Relaxed structures from a DFT study of these cases:
- HfCl4 adsorbed on a full inhibitor layer of bis(dimethylamino)dimethylsilane (bound by SiMe2(NMe2)2 + H* → SiC4H12N* + C2H7N; 2.0 per nm²) on β-Si3N4(0001) with 6.0 OH and 6.0 NH per nm²
- the reaction O-H* + HfCl4 → O-HfCl3* + HCl at a full inhibitor layer of bis(dimethylamino)dimethylsilane (bound by SiMe2(NMe2)2 + H* → SiC4H12N* + C2H7N; 2.0 per nm²) on β-Si3N4(0001) with 6.0 OH and 6.0 NH per nm²
- the reaction O-[C4H12NSi]* + HfCl4 → O-HfCl3* + [C4H12NSi]Cl at a full inhibitor layer of bis(dimethylamino)dimethylsilane (bound by SiMe2(NMe2)2 + H* → SiC4H12N* + C2H7N; 2.0 per nm²) on β-Si3N4(0001) with 6.0 OH and 6.0 NH per nm²
- HfCl4 adsorbed on a full inhibitor layer of bis(dimethylamino)dimethylsilane (bound by SiMe2(NMe2)2 + H* → SiC4H12N* + C2H7N; 2.0 per nm²), less one molecule per cell, on β-Si3N4(0001) with 6.0 OH and 6.0 NH per nm²
- the reaction O-H* + HfCl4 → O-HfCl3* + HCl at a full inhibitor layer of bis(dimethylamino)dimethylsilane (bound by SiMe2(NMe2)2 + H* → SiC4H12N* + C2H7N; 2.0 per nm²), less one molecule per cell, on β-Si3N4(0001) with 6.0 OH and 6.0 NH per nm²
- the reaction O-[C4H12NSi]* + HfCl4 → O-HfCl3* + [C4H12NSi]Cl at a full inhibitor layer of bis(dimethylamino)dimethylsilane (bound by SiMe2(NMe2)2 + H* → SiC4H12N* + C2H7N; 2.0 per nm²), less one molecule per cell, on β-Si3N4(0001) with 6.0 OH and 6.0 NH per nm²

They can include metastable forms and reference structures, such as a clean host or a free molecule. Learned potentials proposed many of the starting structures, and made any amorphous part.

A slab (C12H69N63O9Si48), relaxed in r2SCAN+rVV10 with the first 60 atoms held:
201
Lattice="13.1581 0 0 -6.5791 11.3953 0 0 0 25" pbc="T T F"
H 10.907 0.976 6
H 6.859 1.361 6
H 1.971 1.461 6
H 4.328 4.775 6
H 0.28 5.159 6
H 8.55 5.26 6
H -2.251 8.573 6
H 6.859 8.958 6
H 1.971 9.058 6
H 4.546 1.866 6.36
H -0.657 2.727 6.36
H 9.269 3.005 6.359
H -2.033 5.664 6.36
H 5.922 6.525 6.36
H 2.689 6.803 6.359
H 4.546 9.463 6.36
H -0.657 10.323 6.36
H -3.89 10.602 6.359
N 8.772 0 7.197
Si 10.487 0.212 7.197
Si 7.731 1.379 7.197
Si 1.52 2.207 7.197
N -0.203 2.392 7.197
N 4.609 2.426 7.197
N 8.752 2.779 7.197
N 2.193 3.798 7.197
Si 3.908 4.011 7.197
Si 1.152 5.177 7.197
Si 8.099 6.006 7.197
N -1.97 6.225 7.197
N 6.376 6.191 7.197
N 2.173 6.577 7.197
N -4.386 7.597 7.197
Si -2.672 7.809 7.197
Si 7.731 8.975 7.197
Si 1.52 9.804 7.197
N -0.203 9.989 7.197
N 4.609 10.023 7.197
N -4.406 10.375 7.197
N 4.386 0 8.649
N 10.985 1.02 8.649
N 1.97 1.372 8.649
N 6.783 1.406 8.649
Si 5.059 1.591 8.649
Si -1.152 2.42 8.649
Si 9.251 3.586 8.649
N -2.193 3.799 8.649
N 4.406 4.818 8.649
N 0.203 5.205 8.649
N 8.549 5.171 8.649
Si -1.52 5.389 8.649
Si 5.427 6.218 8.649
Si 2.672 7.384 8.649
N 4.386 7.597 8.649
N -2.173 8.617 8.649
N 1.97 8.969 8.649
N 6.782 9.003 8.649
Si 5.059 9.188 8.649
Si -1.152 10.017 8.649
Si -3.908 11.183 8.649
N 8.772 0 10.115
Si 10.491 0.201 10.103
Si 7.739 1.388 10.099
Si 1.507 2.209 10.095
N -0.221 2.393 10.1
N 4.62 2.412 10.101
N 8.764 2.79 10.098
N 2.189 3.799 10.118
Si 3.909 3.998 10.098
Si 1.157 5.189 10.1
Si 8.087 6.009 10.094
N -1.963 6.208 10.106
N 6.361 6.191 10.096
N 2.184 6.587 10.095
N -4.387 7.599 10.122
Si -2.667 7.797 10.104
Si 7.739 8.989 10.098
Si 1.508 9.806 10.092
N -0.219 9.988 10.098
N 4.62 10.01 10.103
N -4.392 10.387 10.096
N 1.974 1.384 11.535
N 4.395 4.808 11.548
N 8.549 5.182 11.539
N 1.974 8.977 11.531
N 10.979 1.002 11.561
N 6.802 1.421 11.552
Si 5.082 1.586 11.567
Si -1.157 2.401 11.568
Si 9.247 3.603 11.556
N 0.218 5.229 11.555
Si -1.502 5.385 11.574
Si 5.419 6.202 11.558
Si 2.671 7.399 11.551
N -2.176 8.596 11.56
N 6.8 9.026 11.551
Si 5.081 9.182 11.567
Si -1.158 9.998 11.564
Si -3.906 11.202 11.554
N 10.965 3.795 11.67
N 4.388 7.596 11.661
N -2.188 11.392 11.663
N -0.133 2.39 12.924
N 6.44 6.213 12.916
N -0.131 9.994 12.919
Si 10.48 0.224 13.026
Si 7.72 1.346 13.02
Si 1.55 2.215 12.999
N 4.584 2.463 12.954
N 8.746 2.735 12.968
Si 3.903 4.021 13.007
Si 1.146 5.143 13.022
Si 8.118 6.018 13
N -2.001 6.247 12.993
N 2.18 6.527 12.962
Si -2.672 7.83 13.033
Si 7.73 8.945 13.016
Si 1.549 9.81 12.992
N 4.581 10.041 12.984
N -4.405 10.328 12.955
N 2.202 3.796 13.149
N 2.2 11.388 13.133
N -4.374 7.593 13.164
H 9.536 2.638 13.604
H -2.48 5.623 13.643
H 2.969 6.423 13.597
H 4.092 9.411 13.621
H -3.634 10.262 13.616
H 4.261 1.839 13.688
H 5.999 6.59 13.745
H -0.59 2.687 13.776
H -0.586 10.3 13.768
H 8.433 4.203 14.135
H 1.901 7.997 14.129
H 1.825 0.436 14.222
H -0.549 5.777 14.234
H 6.039 9.593 14.222
O 10.937 1.085 14.324
O 2.053 1.377 14.315
O 4.369 4.906 14.291
O 8.604 5.151 14.305
O -2.192 8.727 14.297
O 2.079 8.947 14.285
O 6.772 8.962 14.341
O 6.807 1.333 14.376
O 0.194 5.16 14.351
H 6.288 2.129 14.587
H -1.742 3.531 15.839
Si 4.641 4.771 15.913
H 6.714 6.141 15.923
H -0.447 10.625 15.936
H 8.434 0.551 16.046
Si 10.821 1.118 15.988
H 9.68 3.304 15.992
Si -2.149 8.837 15.956
H 0.341 9.067 16.043
H -4.526 9.588 15.993
H -3.406 10.95 16.008
H 3.679 2.11 16.053
H 5.275 7.145 16.086
H 2.799 10.486 16.169
C 10.648 2.938 16.345
N 5.439 3.265 16.262
H 5.141 1.19 16.426
H 2.3 4.085 16.356
C 5.729 6.197 16.391
C -0.527 9.631 16.389
C -3.578 9.943 16.403
C 9.335 0.132 16.499
H 2.498 5.819 16.537
C 4.606 2.123 16.63
H 0.146 2.293 16.613
H 7.346 4.073 16.649
H 8.767 7.311 16.625
H 1.134 0.843 16.708
C 2.975 4.855 16.737
H 9.501 5.714 16.69
N -2.291 7.321 16.73
N 12.209 0.501 16.768
H 7.234 2.317 16.799
H -1.159 5.539 16.825
H 6.587 10.014 16.862
C 6.706 3.257 16.986
H -0.224 7.024 16.972
C 0.215 1.309 17.078
C -3.576 6.738 17.069
H 4.834 9.973 17.067
C -1.171 6.554 17.237
C 5.733 10.548 17.292
H 10.71 3.159 17.413
H 5.879 6.239 17.473
H -0.439 9.763 17.47
H -3.691 10.034 17.486
H 9.216 0.14 17.586
H 4.34 2.126 17.698
H 3.052 4.738 17.821
H 6.57 3.35 18.074
H 0.321 1.45 18.164
H -3.728 6.713 18.159
H -1.212 6.467 18.332
H 5.859 10.557 18.385

A slab (C12H69N63O9Si48), relaxed in r2SCAN+rVV10 with the first 60 atoms held:
201
Lattice="13.1581 0 0 -6.5791 11.3953 0 0 0 25" pbc="T T F"
H 10.907 0.976 6
H 6.859 1.361 6
H 1.971 1.461 6
H 4.328 4.775 6
H 0.28 5.159 6
H 8.55 5.26 6
H -2.251 8.573 6
H 6.859 8.958 6
H 1.971 9.058 6
H 4.546 1.866 6.36
H -0.657 2.727 6.36
H 9.269 3.005 6.359
H -2.033 5.664 6.36
H 5.922 6.525 6.36
H 2.689 6.803 6.359
H 4.546 9.463 6.36
H -0.657 10.323 6.36
H -3.89 10.602 6.359
N 8.772 0 7.197
Si 10.487 0.212 7.197
Si 7.731 1.379 7.197
Si 1.52 2.207 7.197
N -0.203 2.392 7.197
N 4.609 2.426 7.197
N 8.752 2.779 7.197
N 2.193 3.798 7.197
Si 3.908 4.011 7.197
Si 1.152 5.177 7.197
Si 8.099 6.006 7.197
N -1.97 6.225 7.197
N 6.376 6.191 7.197
N 2.173 6.577 7.197
N -4.386 7.597 7.197
Si -2.672 7.809 7.197
Si 7.731 8.975 7.197
Si 1.52 9.804 7.197
N -0.203 9.989 7.197
N 4.609 10.023 7.197
N -4.406 10.375 7.197
N 4.386 0 8.649
N 10.985 1.02 8.649
N 1.97 1.372 8.649
N 6.783 1.406 8.649
Si 5.059 1.591 8.649
Si -1.152 2.42 8.649
Si 9.251 3.586 8.649
N -2.193 3.799 8.649
N 4.406 4.818 8.649
N 0.203 5.205 8.649
N 8.549 5.171 8.649
Si -1.52 5.389 8.649
Si 5.427 6.218 8.649
Si 2.672 7.384 8.649
N 4.386 7.597 8.649
N -2.173 8.617 8.649
N 1.97 8.969 8.649
N 6.782 9.003 8.649
Si 5.059 9.188 8.649
Si -1.152 10.017 8.649
Si -3.908 11.183 8.649
N 8.768 0 10.118
Si 10.489 0.199 10.1
Si 7.738 1.391 10.098
Si 1.508 2.211 10.091
N -0.218 2.392 10.098
N 4.614 2.411 10.102
N 8.767 2.789 10.095
N 2.192 3.801 10.116
Si 3.912 3.999 10.101
Si 1.161 5.191 10.096
Si 8.087 6.009 10.092
N -1.96 6.211 10.104
N 6.36 6.191 10.099
N 2.188 6.589 10.098
N -4.387 7.598 10.117
Si -2.668 7.798 10.104
Si 7.737 8.986 10.1
Si 1.506 9.805 10.096
N -0.221 9.988 10.099
N 4.618 10.008 10.103
N -4.393 10.384 10.097
N 1.975 1.381 11.528
N 6.796 1.435 11.548
N 0.222 5.228 11.548
N 8.555 5.18 11.531
N 1.966 8.977 11.541
N 10.974 1.007 11.552
Si 5.076 1.584 11.565
Si -1.157 2.399 11.564
Si 9.254 3.602 11.553
N 4.406 4.799 11.557
Si -1.497 5.385 11.568
Si 5.423 6.2 11.566
Si 2.672 7.402 11.559
N -2.176 8.597 11.564
N 6.799 9.021 11.552
Si 5.08 9.186 11.572
Si -1.159 9.997 11.566
Si -3.911 11.196 11.557
N -2.186 3.797 11.665
N 4.39 7.595 11.67
N -2.193 11.391 11.667
N -0.135 2.381 12.925
N 6.448 6.191 12.926
N -0.142 9.997 12.927
Si 10.473 0.231 13.016
Si 7.725 1.355 13.013
Si 1.547 2.214 12.987
N 4.579 2.442 12.987
N 8.762 2.731 12.958
Si 3.906 4.025 13.023
Si 1.154 5.138 13.009
Si 8.13 6.013 12.991
N -1.993 6.245 12.988
N 2.175 6.529 12.966
Si -2.675 7.823 13.031
Si 7.721 8.941 13.022
Si 1.541 9.815 13.001
N 4.579 10.059 12.971
N -4.414 10.329 12.966
N 8.77 0 13.143
N 2.206 3.79 13.134
N -4.376 7.592 13.136
H 4.067 1.819 13.614
H 9.547 2.636 13.599
H -2.487 5.615 13.622
H 2.958 6.442 13.612
H -3.647 10.245 13.632
H 4.179 9.434 13.667
H -0.574 10.399 13.749
H -0.582 2.734 13.763
H 6.002 6.542 13.764
H 5.986 1.98 14.139
H 1.887 0.42 14.172
H 8.469 4.233 14.199
H -0.555 5.731 14.217
H 1.875 8.032 14.207
O 10.913 1.122 14.304
O 2.091 1.368 14.281
O 6.75 1.398 14.324
O 4.366 4.907 14.302
O 0.196 5.123 14.33
O 8.675 5.18 14.296
O -2.227 8.684 14.333
O 2.05 8.983 14.323
O 6.781 8.92 14.359
H 6.148 9.652 14.41
H 8.855 7.227 15.852
H 4.219 7.304 15.944
H 0.125 9.999 15.866
Si 10.909 0.959 15.959
H 6.647 3.804 16.003
Si 4.398 4.855 15.969
H -0.169 6.997 16.043
Si -1.964 8.725 15.965
H -1.237 11.116 15.982
H 0.534 0.94 16.057
H -0.796 2.997 16.123
H 6.758 5.549 16.12
H 2.293 10.952 16.129
H 8.476 1.26 16.223
H 1.556 2.892 16.189
H -1.76 6.249 16.225
H 2.625 6.596 16.186
H 3.573 1.487 16.327
H 10.652 3.384 16.278
C -0.849 10.158 16.337
H -5.674 10.628 16.3
N 5.436 11.123 16.43
C 9.206 0.511 16.541
C 6.181 4.684 16.456
C 3.68 6.502 16.457
C -1.16 7.127 16.483
C 0.259 0.056 16.629
C 11.418 2.65 16.553
N 3.497 3.572 16.644
H 1.657 4.603 16.589
H 5.122 2.236 16.76
C 2.059 3.62 16.833
C -4.372 7.788 16.786
N -3.479 8.939 16.766
H 5.665 9.078 16.833
C 4.047 2.264 16.942
H 7.747 8.117 16.888
H 4.005 9.669 16.951
C 5.045 9.925 17.15
H -0.668 10.251 17.41
H 6.291 4.603 17.54
H 3.76 6.682 17.531
H 9.171 0.443 17.632
H 11.523 2.678 17.64
H -1.038 7.119 17.571
H 9.011 7.1 17.617
H 0.484 0.256 17.689
H 1.796 3.389 17.875
H -2.992 10.617 17.941
H 3.879 1.999 17.996
C -3.533 9.674 18.02
H 5.173 10.036 18.238
H -4.573 9.907 18.266
H -3.12 9.105 18.869

A slab (C12Cl4H69HfN63O9Si48), relaxed in r2SCAN+rVV10 with the first 60 atoms held:
206
Lattice="13.1581 0 0 -6.5791 11.3953 0 0 0 27.5" pbc="T T F"
H 10.907 0.976 6
H 6.859 1.361 6
H 1.971 1.461 6
H 4.328 4.775 6
H 0.28 5.159 6
H 8.55 5.26 6
H -2.251 8.573 6
H 6.859 8.958 6
H 1.971 9.058 6
H 4.546 1.866 6.36
H -0.657 2.727 6.36
H 9.269 3.005 6.359
H -2.033 5.664 6.36
H 5.922 6.525 6.36
H 2.689 6.803 6.359
H 4.546 9.463 6.36
H -0.657 10.323 6.36
H -3.89 10.602 6.359
N 8.772 0 7.197
Si 10.487 0.212 7.197
Si 7.731 1.379 7.197
Si 1.52 2.207 7.197
N -0.203 2.392 7.197
N 4.609 2.426 7.197
N 8.752 2.779 7.197
N 2.193 3.798 7.197
Si 3.908 4.011 7.197
Si 1.152 5.177 7.197
Si 8.099 6.006 7.197
N -1.97 6.225 7.197
N 6.376 6.191 7.197
N 2.173 6.577 7.197
N -4.386 7.597 7.197
Si -2.672 7.809 7.197
Si 7.731 8.975 7.197
Si 1.52 9.804 7.197
N -0.203 9.989 7.197
N 4.609 10.023 7.197
N -4.406 10.375 7.197
N 4.386 0 8.649
N 10.985 1.02 8.649
N 1.97 1.372 8.649
N 6.783 1.406 8.649
Si 5.059 1.591 8.649
Si -1.152 2.42 8.649
Si 9.251 3.586 8.649
N -2.193 3.799 8.649
N 4.406 4.818 8.649
N 0.203 5.205 8.649
N 8.549 5.171 8.649
Si -1.52 5.389 8.649
Si 5.427 6.218 8.649
Si 2.672 7.384 8.649
N 4.386 7.597 8.649
N -2.173 8.617 8.649
N 1.97 8.969 8.649
N 6.782 9.003 8.649
Si 5.059 9.188 8.649
Si -1.152 10.017 8.649
Si -3.908 11.183 8.649
N 8.771 0 10.112
Si 10.491 0.204 10.117
Si 7.74 1.387 10.088
Si 1.509 2.202 10.109
N -0.221 2.376 10.114
N 4.61 2.409 10.098
N 8.771 2.781 10.09
N 2.191 3.796 10.107
Si 3.909 3.996 10.095
Si 1.165 5.187 10.085
Si 8.089 6.007 10.09
N -1.976 6.207 10.096
N 6.363 6.188 10.094
N 2.197 6.581 10.088
N 8.768 7.599 10.117
Si -2.671 7.798 10.109
Si 7.741 8.993 10.094
Si 1.502 9.809 10.091
N -0.227 9.985 10.107
N 4.62 10.012 10.103
N -4.396 10.396 10.11
N 6.791 1.423 11.528
Si 9.261 3.589 11.545
N 0.212 5.248 11.519
N 8.545 5.162 11.526
Si -1.506 5.37 11.547
Si 2.688 7.411 11.531
N 1.966 8.973 11.524
N 6.804 9.026 11.543
N 10.978 0.981 11.603
N 1.976 1.394 11.573
Si 5.071 1.575 11.556
Si -1.149 2.375 11.595
N 4.409 4.801 11.551
Si 5.427 6.197 11.556
N 4.404 7.595 11.649
N -2.189 8.587 11.582
Si 5.086 9.185 11.562
Si -1.171 9.988 11.577
Si -3.925 11.204 11.587
N -2.18 3.777 11.657
N -2.202 11.385 11.674
N 8.769 2.709 12.943
N 6.431 6.175 12.934
N 2.209 6.548 12.936
N -0.161 9.955 12.944
Si 7.724 1.334 12.983
Si 1.546 2.241 13.039
N -0.147 2.34 12.977
N 4.572 2.449 12.96
Si 3.881 4.013 12.992
Si 1.149 5.191 12.966
Si 8.119 5.995 12.983
N -2.016 6.212 12.962
Si 7.73 8.921 13.004
Si 1.522 9.788 12.993
N 4.573 10.015 12.993
N -4.433 10.329 12.997
Si 10.46 0.193 13.073
N 2.179 3.843 13.063
N 8.774 7.571 13.134
Si -2.677 7.794 13.05
N 2.175 11.364 13.11
H 4.128 1.822 13.631
H 9.542 2.628 13.6
H -2.484 5.576 13.607
H 2.998 6.428 13.566
H 4.066 9.372 13.604
H 6.044 6.707 13.705
H -3.685 10.317 13.688
H -0.598 2.617 13.844
H -0.607 10.27 13.799
H -0.593 5.837 14.066
H 1.899 7.964 14.083
H 5.971 9.484 14.15
H 5.993 1.965 14.161
H 8.49 4.196 14.151
O 6.758 1.38 14.284
O 8.657 5.149 14.279
O 0.19 5.284 14.266
O 2.067 8.912 14.269
O 6.721 8.873 14.29
O 2.173 1.617 14.401
O 4.285 4.817 14.353
O -2.222 8.548 14.414
O 10.828 0.945 14.473
H -5.23 10.962 14.853
H 7.011 4.719 15.811
H 5.623 7.172 15.842
H 7.802 0.427 15.861
Si 4.629 4.945 15.941
H -2.649 5.786 15.871
H 3.865 7.33 15.871
H 8.473 7.279 15.924
H 8.901 3.012 16.027
H 10.616 3.469 16.01
H 1.735 5.441 16.023
Si -2.054 8.206 16.045
H 2.198 10.366 16.046
Si 10.247 0.988 16.056
H -0.898 5.953 16.085
H 0.305 8.837 16.051
H 6.33 3.121 16.169
H 4.717 9.8 16.158
Cl -5.384 11.043 16.151
C 8.691 0.017 16.332
Cl 0.101 3.014 16.292
C -1.864 6.378 16.348
C 4.707 6.772 16.29
Cl 4.53 1.198 16.353
Hf 2.272 2.036 16.353
C 9.89 2.774 16.43
C 6.248 4.185 16.385
H -0.681 10.221 16.513
C -0.571 9.141 16.629
N 3.248 4.211 16.913
C 8.554 7.785 16.887
N -3.465 8.687 16.906
C 2.161 5.244 17.006
H 7.624 8.344 17.042
N 11.401 0.273 17.126
C 4.809 10.217 17.164
H 8.532 0.041 17.419
H 6.481 4.339 17.44
H -1.994 6.236 17.428
H 2.553 6.167 17.438
H 4.76 7.008 17.355
H 9.836 2.962 17.505
H 1.365 4.871 17.646
H 5.745 9.838 17.588
H 8.619 7.013 17.673
H -0.363 8.94 17.683
H 3.981 9.811 17.769
H -2.579 10.144 18.14
C -3.353 9.378 18.177
C 3.798 4.067 18.305
H 11.731 1.906 18.407
H 4.493 3.232 18.351
H -4.294 9.881 18.418
C 11.595 0.827 18.455
H 4.308 4.988 18.609
Cl 1.982 1.421 18.669
H 12.501 0.409 18.902
H 2.979 3.883 18.996
H -3.13 8.691 19.011
H 10.755 0.604 19.136

A slab (C12Cl3H68HfN63O9Si48), relaxed in r2SCAN+rVV10 with the first 60 atoms held:
204
Lattice="13.1581 0 0 -6.5791 11.3953 0 0 0 27.5" pbc="T T F"
H 10.907 0.976 6
H 6.859 1.361 6
H 1.971 1.461 6
H 4.328 4.775 6
H 0.28 5.159 6
H 8.55 5.26 6
H -2.251 8.573 6
H 6.859 8.958 6
H 1.971 9.058 6
H 4.546 1.866 6.36
H -0.657 2.727 6.36
H 9.269 3.005 6.359
H -2.033 5.664 6.36
H 5.922 6.525 6.36
H 2.689 6.803 6.359
H 4.546 9.463 6.36
H -0.657 10.323 6.36
H -3.89 10.602 6.359
N 8.772 0 7.197
Si 10.487 0.212 7.197
Si 7.731 1.379 7.197
Si 1.52 2.207 7.197
N -0.203 2.392 7.197
N 4.609 2.426 7.197
N 8.752 2.779 7.197
N 2.193 3.798 7.197
Si 3.908 4.011 7.197
Si 1.152 5.177 7.197
Si 8.099 6.006 7.197
N -1.97 6.225 7.197
N 6.376 6.191 7.197
N 2.173 6.577 7.197
N -4.386 7.597 7.197
Si -2.672 7.809 7.197
Si 7.731 8.975 7.197
Si 1.52 9.804 7.197
N -0.203 9.989 7.197
N 4.609 10.023 7.197
N -4.406 10.375 7.197
N 4.386 0 8.649
N 10.985 1.02 8.649
N 1.97 1.372 8.649
N 6.783 1.406 8.649
Si 5.059 1.591 8.649
Si -1.152 2.42 8.649
Si 9.251 3.586 8.649
N -2.193 3.799 8.649
N 4.406 4.818 8.649
N 0.203 5.205 8.649
N 8.549 5.171 8.649
Si -1.52 5.389 8.649
Si 5.427 6.218 8.649
Si 2.672 7.384 8.649
N 4.386 7.597 8.649
N -2.173 8.617 8.649
N 1.97 8.969 8.649
N 6.782 9.003 8.649
Si 5.059 9.188 8.649
Si -1.152 10.017 8.649
Si -3.908 11.183 8.649
Si 10.492 0.2 10.113
Si 7.741 1.385 10.09
Si 1.51 2.205 10.111
N -0.22 2.383 10.111
N 4.619 2.415 10.098
N 8.768 2.783 10.091
N 2.191 3.798 10.127
Si 3.911 3.998 10.1
Si 1.161 5.187 10.088
Si 8.086 6.008 10.09
N -1.967 6.21 10.097
N 6.358 6.179 10.096
N 2.192 6.58 10.086
N 8.77 7.597 10.11
Si -2.67 7.799 10.107
Si 7.741 8.99 10.094
Si 1.502 9.807 10.09
N -0.224 9.988 10.103
N 4.618 10.009 10.103
N -4.397 10.396 10.107
N 2.193 11.394 10.111
N 6.801 1.419 11.538
Si 9.25 3.596 11.546
N 0.217 5.23 11.531
N 8.537 5.168 11.53
Si 2.684 7.405 11.53
N 1.963 8.967 11.523
N 6.801 9.003 11.536
N 10.981 0.987 11.591
N 1.982 1.403 11.576
Si 5.082 1.581 11.555
Si -1.163 2.389 11.58
N 4.396 4.799 11.564
Si -1.508 5.379 11.554
Si 5.422 6.195 11.56
N -2.187 8.598 11.57
Si 5.09 9.178 11.558
Si -1.172 9.998 11.569
Si -3.914 11.204 11.578
N 4.386 0.003 11.655
N 10.967 3.789 11.655
N 4.398 7.592 11.65
N 8.762 2.714 12.945
N 6.427 6.185 12.936
N 2.215 6.52 12.928
N -0.158 9.972 12.933
N -4.442 10.34 12.946
Si 7.739 1.326 12.989
Si 1.516 2.204 13.044
N -0.163 2.378 12.957
N 4.584 2.455 12.953
Si 3.895 4.009 13.017
Si 1.145 5.17 12.987
Si 8.115 6.01 12.983
N -2.024 6.238 12.961
Si -2.695 7.827 13.041
Si 7.733 8.955 13.004
Si 1.523 9.788 12.988
N 4.582 10.015 12.984
Si 10.475 0.193 13.057
N 8.762 7.586 13.125
N 2.194 11.357 13.109
N 2.183 3.808 13.192
H 9.53 2.653 13.61
H -2.5 5.606 13.605
H 3.005 6.428 13.559
H 4.098 9.375 13.613
H 4.278 1.822 13.688
H 6.048 6.744 13.692
H -0.628 2.612 13.828
H -0.61 10.27 13.789
H -4.042 10.642 13.828
H -0.614 5.871 14.031
H 1.853 7.951 14.069
H 8.469 4.228 14.195
H 6.023 9.577 14.154
O 6.839 1.311 14.34
O 8.653 5.179 14.291
O 0.164 5.319 14.262
O 2.031 8.894 14.266
O 6.745 8.937 14.303
O 10.881 0.963 14.439
H 6.136 1.969 14.399
O 4.335 4.827 14.362
O -2.231 8.589 14.393
O 1.983 1.496 14.45
H 5.464 7.465 15.622
H 3.698 7.564 15.622
H 8.469 7.426 15.719
H 8.031 0.09 15.878
H 8.777 2.859 15.877
Si 4.573 5.209 15.925
H 1.701 5.819 15.933
Si 10.353 1.013 16.03
H 10.426 3.518 15.953
H 6.977 5.142 16.007
H -2.446 5.92 15.996
Si -2.078 8.384 16.032
H 0.203 9.26 16.012
H 5.396 10.169 16.037
C 4.554 7.061 16.077
H 2.626 10.196 16.136
Cl 4.59 1.763 16.203
Hf 2.252 2.386 16.164
H -0.721 6.262 16.158
C 9.759 2.748 16.344
Cl 0.082 3.287 16.395
C -1.716 6.602 16.441
H -0.936 10.551 16.408
C 2.383 11.231 16.378
H 6.378 3.581 16.583
C 6.199 4.653 16.602
C -0.704 9.496 16.576
C 8.52 7.837 16.727
N -3.554 8.805 16.837
N 3.134 4.524 16.854
C 2.085 5.593 16.926
H 7.56 8.321 16.934
C 5.462 10.567 17.05
N 11.651 0.57 17.079
H 4.588 7.366 17.127
H 9.615 2.943 17.408
H 2.493 6.495 17.385
H 8.642 6.997 17.432
H 6.501 10.452 17.376
H 1.251 5.24 17.527
H -1.806 6.485 17.527
H 2.205 11.279 17.46
H 6.321 5.007 17.63
H -0.47 9.373 17.635
H 4.827 9.938 17.698
Cl 1.936 0.978 18.004
C -3.435 9.267 18.212
H 4.3 3.467 18.299
C 3.529 4.234 18.267
H -2.724 10.087 18.289
C 11.624 1.08 18.439
H 11.496 2.162 18.443
H -4.403 9.638 18.56
H 2.655 3.889 18.823
H 3.9 5.142 18.755
H 12.573 0.861 18.933
H -3.127 8.462 18.903
H 10.821 0.629 19.048
